Relaxed structures: Pmc21 AlGaN2(100) [wurtzite (11-20)] on Pbca HfO2(011)

2 cells of AlGaN2(100) on 1 of HfO2(011), with [001] along [100]; the film is strained by +3.5% and −1.0% in the plane and −0.7% along its normal. The learned potential PET-MAD placed the film on the substrate, for up to three pairs of terminations. DFT then relaxed up to 6 Å on each side of the interface, with the rest of the substrate held and the rest of the film rigid, and the same atoms of each slab alone.

The interface (24 Al, 24 Ga, 32 Hf, 48 N and 64 O atoms), relaxed in r2SCAN+rVV10:
192
Lattice="5.037 0 0 0 11.2489 0 0 0 50.4" pbc="T T F"
O 0.531 0.666 7.015
O 2.388 6.559 7.155
Hf 1.381 4.963 7.718
O 2.559 3.293 7.802
Hf 4.285 10.659 7.806
O 0.095 3.296 7.919
O 0.124 8.842 7.952
O 2.68 9.297 8.094
O 4.642 5.66 8.362
Hf 3.68 7.471 8.403
Hf 1.297 1.777 8.502
O 3.07 0.688 8.727
Hf 3.849 3.843 9.394
O 0.369 11.083 9.495
O 2.065 5.073 9.553
Hf 1.353 9.248 9.699
O 2.563 7.576 10.179
O 0.026 7.657 10.163
O 0.064 2.301 10.258
O 2.558 2.433 10.435
Hf 3.752 0.721 10.747
O 3.097 10.027 10.688
O 4.475 5.002 11.025
Hf 1.214 6.138 11.094
Hf 3.833 8.391 11.78
O 0.644 9.457 11.771
Hf 1.23 2.569 12.096
O 1.879 4.489 12.209
O 2.506 0.842 12.41
O 5.025 0.785 12.519
O 2.506 6.882 12.628
O 5.025 6.825 12.736
O 4.375 3.171 12.955
Hf 3.749 5.109 13.034
O 3.181 9.522 13.335
Hf 1.288 10.563 13.358
Hf 3.749 1.519 14.099
O 1.856 2.561 14.122
Hf 1.288 6.974 14.423
O 0.662 8.912 14.502
O 0.012 5.258 14.72
O 2.531 5.201 14.829
O 0.012 0.049 14.938
O 2.531 11.241 15.046
O 3.181 7.588 15.265
Hf 3.807 9.525 15.344
O 4.375 2.689 15.645
Hf 1.23 3.731 15.668
Hf 3.807 5.936 16.409
O 0.662 6.977 16.432
Hf 1.23 0.142 16.733
O 1.856 2.079 16.812
O 2.506 9.674 17.03
O 5.025 9.617 17.139
O 2.506 4.465 17.248
O 5.025 4.408 17.356
O 4.375 0.755 17.575
Hf 3.749 2.692 17.654
O 3.181 7.105 17.955
Hf 1.288 8.147 17.978
O 1.856 0.144 18.742
Hf 3.749 10.352 18.718
Hf 1.288 4.558 19.043
O 0.662 6.495 19.122
O 0.012 2.841 19.34
O 2.531 2.785 19.449
O 0.012 8.881 19.558
O 2.541 8.825 19.678
O 3.17 5.177 19.899
Hf 3.828 7.095 19.944
O 4.387 0.211 20.328
Hf 1.224 1.34 20.343
O 0.689 4.554 21.044
Hf 3.817 3.512 21.052
Hf 1.243 8.946 21.351
O 1.87 10.911 21.442
O 0.009 7.273 21.645
O 2.549 7.26 21.639
O 4.995 2.051 21.917
O 2.462 2.064 22.058
Hf 3.696 0.365 22.26
Hf 1.431 5.709 22.535
O 3.369 4.67 22.609
O 4.534 9.646 22.563
Hf 3.731 7.823 23.333
O 1.884 8.944 23.341
O 4.965 0.541 23.779
O 1.05 4.137 23.779
O 0.131 6.461 23.876
Hf 1.187 2.131 23.983
O 2.618 6.268 24.362
O 2.282 0.213 24.471
Hf 4.22 4.826 24.536
Hf 0.668 10.095 24.491
O 4.387 2.824 24.935
O 4.297 8.743 25.048
N 1.758 2.211 26.153
Al 2.369 6.377 26.247
Al 2.634 0.505 26.26
N 1.655 8.05 26.338
N 4.459 0.316 26.356
N 4.225 6.011 26.353
Al 4.944 2.09 26.487
Al 4.894 7.811 26.468
Ga 2.371 3.258 27.72
N 1.813 5.17 27.709
N 1.901 10.784 27.782
N 4.332 3.176 27.875
Ga 4.904 5.06 27.868
Ga 2.394 8.895 27.863
Ga 4.971 10.66 27.907
N 4.331 8.798 27.953
N 1.779 2.253 29.339
Al 2.422 0.436 29.377
N 4.313 0.46 29.437
Al 4.92 2.259 29.434
Al 2.39 6.045 29.366
N 4.284 6.063 29.417
N 1.769 7.845 29.426
Al 4.918 7.871 29.461
Ga 2.396 3.213 30.938
N 1.836 5.104 30.935
N 1.846 10.741 30.94
N 4.355 3.192 30.973
Ga 4.914 5.078 30.969
Ga 2.404 8.841 30.966
N 4.357 8.822 30.992
Ga 4.925 10.706 30.976
Al 2.4 0.406 32.52
N 4.291 0.451 32.519
N 1.775 2.217 32.52
Al 4.921 2.262 32.519
Al 2.4 6.03 32.52
N 4.291 6.075 32.519
N 1.775 7.842 32.52
Al 4.921 7.886 32.519
Ga 2.403 3.21 34.079
N 4.363 3.194 34.078
N 1.844 5.098 34.079
Ga 4.921 5.082 34.078
Ga 2.403 8.835 34.079
N 4.363 8.818 34.078
N 1.844 10.723 34.079
Ga 4.921 10.706 34.078
Al 2.4 0.406 35.638
N 4.291 0.451 35.637
N 1.775 2.217 35.638
Al 4.921 2.262 35.637
Al 2.4 6.03 35.638
N 4.291 6.075 35.637
N 1.775 7.842 35.638
Al 4.921 7.886 35.637
Ga 2.403 3.21 37.197
N 4.363 3.194 37.196
N 1.844 5.098 37.197
Ga 4.921 5.082 37.196
Ga 2.403 8.835 37.197
N 4.363 8.818 37.196
N 1.844 10.723 37.197
Ga 4.921 10.706 37.196
Al 2.404 0.407 38.751
N 4.297 0.456 38.751
N 1.78 2.211 38.752
Al 4.924 2.26 38.75
Al 2.404 6.031 38.751
N 4.297 6.081 38.751
N 1.78 7.835 38.752
Al 4.924 7.884 38.75
Ga 2.403 3.214 40.287
N 4.364 3.18 40.311
N 1.846 5.111 40.311
Ga 4.921 5.077 40.286
Ga 2.403 8.838 40.287
N 4.364 8.804 40.311
N 1.846 10.735 40.311
Ga 4.921 10.701 40.286
Al 2.398 0.425 41.905
N 4.286 0.453 41.881
N 1.769 2.212 41.881
Al 4.917 2.239 41.906
Al 2.398 6.05 41.905
N 4.286 6.077 41.881
N 1.769 7.837 41.881
Al 4.917 7.864 41.906
Ga 2.508 3.395 43.2
Ga 5.027 4.894 43.199
Ga 2.508 9.019 43.2
Ga 5.027 10.519 43.199
N 4.319 3.194 43.38
N 1.8 5.096 43.381
N 4.319 8.818 43.38
N 1.8 10.72 43.381

The strained slab of Pmc21 AlGaN2(100) [wurtzite (11-20)] alone (24 Al, 24 Ga and 48 N atoms), relaxed in r2SCAN+rVV10:
96
Lattice="5.037 0 0 0 11.2489 0 0 0 30.24" pbc="T T F"
N 4.253 0.445 6.576
N 1.735 2.205 6.576
N 4.253 6.069 6.576
N 1.735 7.83 6.576
Al 2.49 0.587 6.784
Al 5.009 2.064 6.784
Al 2.491 6.211 6.784
Al 5.009 7.688 6.784
Ga 2.386 3.216 8.066
N 4.342 3.184 8.117
N 1.824 5.09 8.117
Ga 4.904 5.059 8.066
Ga 2.386 8.84 8.066
N 4.342 8.808 8.117
N 1.823 10.715 8.117
Ga 4.904 10.683 8.065
Al 2.395 0.401 9.699
N 4.29 0.439 9.676
N 1.772 2.211 9.676
Al 4.914 2.249 9.698
Al 2.394 6.026 9.699
N 4.289 6.064 9.676
N 1.772 7.836 9.676
Al 4.914 7.873 9.698
Ga 2.394 3.2 11.232
N 4.352 3.185 11.241
N 1.832 5.089 11.241
Ga 4.912 5.075 11.232
Ga 2.394 8.824 11.233
N 4.352 8.81 11.241
N 1.832 10.714 11.241
Ga 4.912 10.7 11.232
Al 2.396 0.397 12.795
N 4.287 0.442 12.794
N 1.771 2.208 12.795
Al 4.917 2.253 12.795
Al 2.396 6.022 12.795
N 4.287 6.066 12.794
N 1.771 7.833 12.795
Al 4.917 7.877 12.795
Ga 2.399 3.202 14.355
N 4.359 3.185 14.354
N 1.84 5.09 14.354
Ga 4.918 5.073 14.353
Ga 2.399 8.826 14.355
N 4.359 8.809 14.354
N 1.84 10.714 14.354
Ga 4.918 10.698 14.353
Al 2.396 0.397 15.913
N 4.287 0.442 15.913
N 1.771 2.208 15.914
Al 4.917 2.253 15.913
Al 2.396 6.022 15.913
N 4.287 6.066 15.913
N 1.771 7.833 15.914
Al 4.917 7.877 15.913
Ga 2.399 3.202 17.473
N 4.359 3.185 17.472
N 1.84 5.09 17.473
Ga 4.918 5.073 17.471
Ga 2.399 8.826 17.473
N 4.359 8.809 17.472
N 1.84 10.714 17.473
Ga 4.918 10.698 17.471
Al 2.401 0.398 19.026
N 4.293 0.448 19.027
N 1.776 2.202 19.027
Al 4.92 2.251 19.026
Al 2.401 6.023 19.026
N 4.293 6.072 19.027
N 1.776 7.827 19.027
Al 4.92 7.876 19.026
Ga 2.399 3.205 20.562
N 4.361 3.171 20.586
N 1.842 5.102 20.586
Ga 4.917 5.068 20.561
Ga 2.399 8.83 20.562
N 4.361 8.795 20.586
N 1.842 10.726 20.586
Ga 4.917 10.693 20.561
Al 2.394 0.417 22.181
N 4.282 0.444 22.156
N 1.765 2.204 22.156
Al 4.913 2.231 22.181
Al 2.394 6.041 22.181
N 4.282 6.069 22.156
N 1.765 7.828 22.156
Al 4.913 7.855 22.181
Ga 2.505 3.386 23.476
Ga 5.023 4.886 23.475
Ga 2.505 9.011 23.476
Ga 5.023 10.51 23.475
N 4.315 3.185 23.656
N 1.796 5.087 23.657
N 4.315 8.81 23.656
N 1.796 10.712 23.657

The interface (24 Al, 24 Ga, 32 Hf, 48 N and 64 O atoms), relaxed in r2SCAN+rVV10:
192
Lattice="5.037 0 0 0 11.2489 0 0 0 50.4" pbc="T T F"
O 0.531 0.666 6.986
O 2.388 6.559 7.126
Hf 1.381 4.963 7.689
O 2.559 3.293 7.773
Hf 4.285 10.659 7.778
O 0.095 3.296 7.891
O 0.124 8.842 7.924
O 2.68 9.297 8.066
O 4.642 5.66 8.333
Hf 3.68 7.471 8.374
Hf 1.297 1.777 8.474
O 3.07 0.688 8.698
Hf 3.849 3.843 9.366
O 2.065 5.073 9.524
O 0.369 11.083 9.466
Hf 1.353 9.248 9.67
O 0.026 7.657 10.135
O 0.064 2.301 10.229
O 2.563 7.576 10.15
O 2.558 2.433 10.406
Hf 3.752 0.721 10.719
O 3.097 10.027 10.66
O 4.475 5.002 10.997
Hf 1.214 6.138 11.065
O 0.644 9.457 11.743
Hf 3.833 8.391 11.752
Hf 1.23 2.569 12.067
O 1.879 4.489 12.18
O 2.506 0.842 12.382
O 5.025 0.785 12.491
O 2.506 6.882 12.599
O 5.025 6.825 12.708
O 4.375 3.171 12.927
Hf 3.749 5.109 13.005
O 3.181 9.522 13.306
Hf 1.288 10.563 13.33
Hf 3.749 1.519 14.07
O 1.856 2.561 14.093
Hf 1.288 6.974 14.394
O 0.662 8.912 14.473
O 0.012 5.258 14.692
O 2.531 5.201 14.8
O 0.012 0.049 14.909
O 2.531 11.241 15.018
O 3.181 7.588 15.236
Hf 3.807 9.525 15.316
O 4.375 2.689 15.616
Hf 1.23 3.731 15.64
Hf 3.807 5.936 16.38
O 0.662 6.977 16.403
Hf 1.23 0.142 16.704
O 1.856 2.079 16.783
O 2.506 9.674 17.002
O 5.025 9.617 17.11
O 2.506 4.465 17.219
O 5.025 4.408 17.328
O 4.375 0.755 17.546
Hf 3.749 2.692 17.625
O 3.181 7.105 17.926
Hf 1.288 8.147 17.95
O 1.856 0.144 18.713
Hf 3.749 10.352 18.69
Hf 1.288 4.558 19.014
O 0.662 6.495 19.093
O 0.012 2.841 19.312
O 2.531 2.785 19.42
O 0.012 8.881 19.529
O 2.549 8.82 19.617
O 3.175 5.158 19.849
Hf 3.81 7.071 19.902
O 4.412 0.217 20.316
Hf 1.228 1.295 20.323
Hf 3.818 3.498 21.013
O 0.641 4.573 21.023
Hf 1.242 8.99 21.244
O 1.946 10.893 21.374
O 2.49 7.246 21.557
O 5.008 7.303 21.628
O 0.012 2.034 21.996
O 2.502 2.096 21.961
Hf 3.721 0.405 22.412
O 3.198 4.702 22.535
Hf 1.29 5.752 22.542
O 4.617 9.729 22.539
Hf 3.698 7.862 23.237
O 1.873 8.907 23.24
O 0.736 4.117 23.829
Hf 1.37 2.146 23.882
O 5.028 6.503 23.924
O 2.342 0.257 24.012
O 4.983 0.621 24.054
O 2.464 6.38 24.219
Hf 0.783 10.034 24.394
Hf 3.925 4.867 24.472
O 3.356 2.941 24.755
O 4.122 8.948 24.9
N 1.146 2.301 26.173
Ga 1.942 6.445 26.232
Ga 4.269 2.19 26.286
N 1.292 8.221 26.301
N 3.817 6.072 26.372
Ga 4.448 7.929 26.446
N 3.732 0.447 26.577
Ga 1.941 0.638 26.626
Al 1.809 3.347 27.692
N 1.23 5.174 27.68
N 3.709 3.354 27.794
Al 4.371 5.137 27.851
N 3.742 8.945 27.938
Al 1.869 8.953 27.891
N 1.186 10.721 27.928
Al 4.343 10.741 27.965
N 1.275 2.407 29.333
Ga 4.34 2.351 29.372
Ga 1.856 6.083 29.36
N 3.813 6.053 29.423
N 1.294 7.972 29.427
Ga 1.848 0.511 29.478
N 3.792 0.462 29.508
Ga 4.376 7.94 29.459
Al 1.841 3.293 30.939
N 1.223 5.098 30.94
N 3.737 3.331 30.961
Al 4.364 5.133 30.973
Al 1.854 8.903 30.978
N 3.741 8.959 30.993
N 1.218 10.711 30.986
Al 4.367 10.76 31.008
N 3.806 0.448 32.53
Ga 1.846 0.465 32.531
Ga 4.365 2.337 32.529
N 1.287 2.353 32.531
Ga 1.846 6.089 32.531
N 3.806 6.073 32.53
N 1.287 7.978 32.531
Ga 4.365 7.961 32.529
Al 1.843 3.285 34.09
N 3.734 3.33 34.089
N 1.218 5.096 34.09
Al 4.364 5.141 34.089
Al 1.843 8.91 34.09
N 3.734 8.954 34.089
N 1.218 10.721 34.09
Al 4.364 10.765 34.089
N 3.806 0.448 35.648
Ga 1.846 0.465 35.649
Ga 4.365 2.337 35.648
N 1.287 2.353 35.649
Ga 1.846 6.089 35.649
N 3.806 6.073 35.648
N 1.287 7.978 35.649
Ga 4.365 7.961 35.648
Al 1.843 3.285 37.208
N 3.734 3.33 37.207
N 1.218 5.096 37.208
Al 4.364 5.141 37.207
Al 1.843 8.91 37.208
N 3.734 8.954 37.207
N 1.218 10.721 37.208
Al 4.364 10.765 37.207
N 3.8 0.446 38.762
Ga 1.84 0.464 38.766
Ga 4.358 2.336 38.765
N 1.281 2.353 38.761
Ga 1.84 6.088 38.766
N 3.8 6.071 38.762
N 1.281 7.977 38.761
Ga 4.358 7.96 38.765
Al 1.842 3.288 40.3
N 3.739 3.325 40.325
N 1.222 5.098 40.325
Al 4.362 5.135 40.3
Al 1.842 8.912 40.3
N 3.739 8.95 40.325
N 1.222 10.723 40.325
Al 4.362 10.76 40.3
Ga 1.832 0.477 41.935
N 3.787 0.45 41.883
N 1.268 2.349 41.884
Ga 4.351 2.322 41.936
Ga 1.832 6.102 41.935
N 3.787 6.075 41.883
Ga 4.351 7.946 41.936
N 1.268 7.974 41.884
Al 1.934 3.474 43.209
Al 4.453 4.949 43.206
Al 1.934 9.098 43.209
Al 4.453 10.573 43.206
N 3.693 3.334 43.419
N 1.176 5.089 43.418
N 3.693 8.959 43.419
N 1.176 10.713 43.418

The strained slab of Pmc21 AlGaN2(100) [wurtzite (11-20)] alone (24 Al, 24 Ga and 48 N atoms), relaxed in r2SCAN+rVV10:
96
Lattice="5.037 0 0 0 11.2489 0 0 0 30.24" pbc="T T F"
N 3.757 0.461 6.584
N 1.239 2.344 6.584
N 3.757 6.085 6.584
N 1.239 7.968 6.584
Ga 1.943 0.64 6.751
Ga 4.461 2.165 6.75
Ga 1.943 6.265 6.751
Ga 4.461 7.789 6.75
Al 1.836 3.301 8.054
N 3.723 3.341 8.083
N 1.204 5.088 8.084
Al 4.355 5.128 8.054
Al 1.836 8.926 8.054
N 3.723 8.965 8.083
N 1.204 10.713 8.084
Al 4.355 10.752 8.054
N 3.803 0.439 9.658
Ga 1.843 0.47 9.669
Ga 4.362 2.334 9.669
N 1.284 2.366 9.658
Ga 1.843 6.094 9.669
N 3.803 6.063 9.658
N 1.284 7.99 9.658
Ga 4.362 7.959 9.669
Al 1.842 3.287 11.21
N 3.734 3.338 11.213
N 1.216 5.091 11.214
Al 4.361 5.141 11.21
Al 1.842 8.912 11.21
N 3.734 8.962 11.213
N 1.216 10.716 11.214
Al 4.361 10.766 11.21
N 3.801 0.45 12.768
Ga 1.841 0.466 12.769
Ga 4.359 2.338 12.768
N 1.282 2.355 12.769
Ga 1.841 6.091 12.769
N 3.801 6.074 12.768
N 1.282 7.979 12.769
Ga 4.359 7.963 12.768
Al 1.838 3.287 14.328
N 3.729 3.331 14.327
N 1.212 5.098 14.328
Al 4.358 5.142 14.327
Al 1.838 8.911 14.328
N 3.729 8.956 14.327
N 1.212 10.722 14.328
Al 4.358 10.767 14.327
N 3.801 0.45 15.886
Ga 1.841 0.466 15.887
Ga 4.359 2.338 15.886
N 1.282 2.355 15.887
Ga 1.841 6.091 15.887
N 3.801 6.074 15.886
N 1.282 7.979 15.887
Ga 4.359 7.963 15.886
Al 1.838 3.287 17.446
N 3.729 3.331 17.445
N 1.212 5.098 17.446
Al 4.358 5.142 17.445
Al 1.838 8.911 17.446
N 3.729 8.956 17.445
N 1.212 10.722 17.446
Al 4.358 10.767 17.445
N 3.795 0.448 19
Ga 1.835 0.466 19.004
Ga 4.353 2.337 19.003
N 1.275 2.354 18.999
Ga 1.835 6.09 19.004
N 3.795 6.072 19
N 1.275 7.979 18.999
Ga 4.353 7.962 19.003
Al 1.837 3.289 20.538
Al 4.357 5.137 20.538
Al 1.837 8.914 20.538
Al 4.357 10.761 20.538
N 3.734 3.327 20.563
N 1.217 5.1 20.563
N 3.734 8.951 20.563
N 1.217 10.724 20.563
N 3.782 0.452 22.121
N 1.263 2.351 22.122
N 3.782 6.076 22.121
N 1.263 7.975 22.122
Ga 1.826 0.479 22.173
Ga 4.345 2.323 22.174
Ga 1.826 6.103 22.173
Ga 4.345 7.948 22.174
Al 1.929 3.475 23.447
Al 4.448 4.95 23.444
Al 1.929 9.099 23.447
Al 4.448 10.575 23.444
N 3.688 3.336 23.657
N 1.171 5.091 23.656
N 3.688 8.96 23.657
N 1.171 10.715 23.656
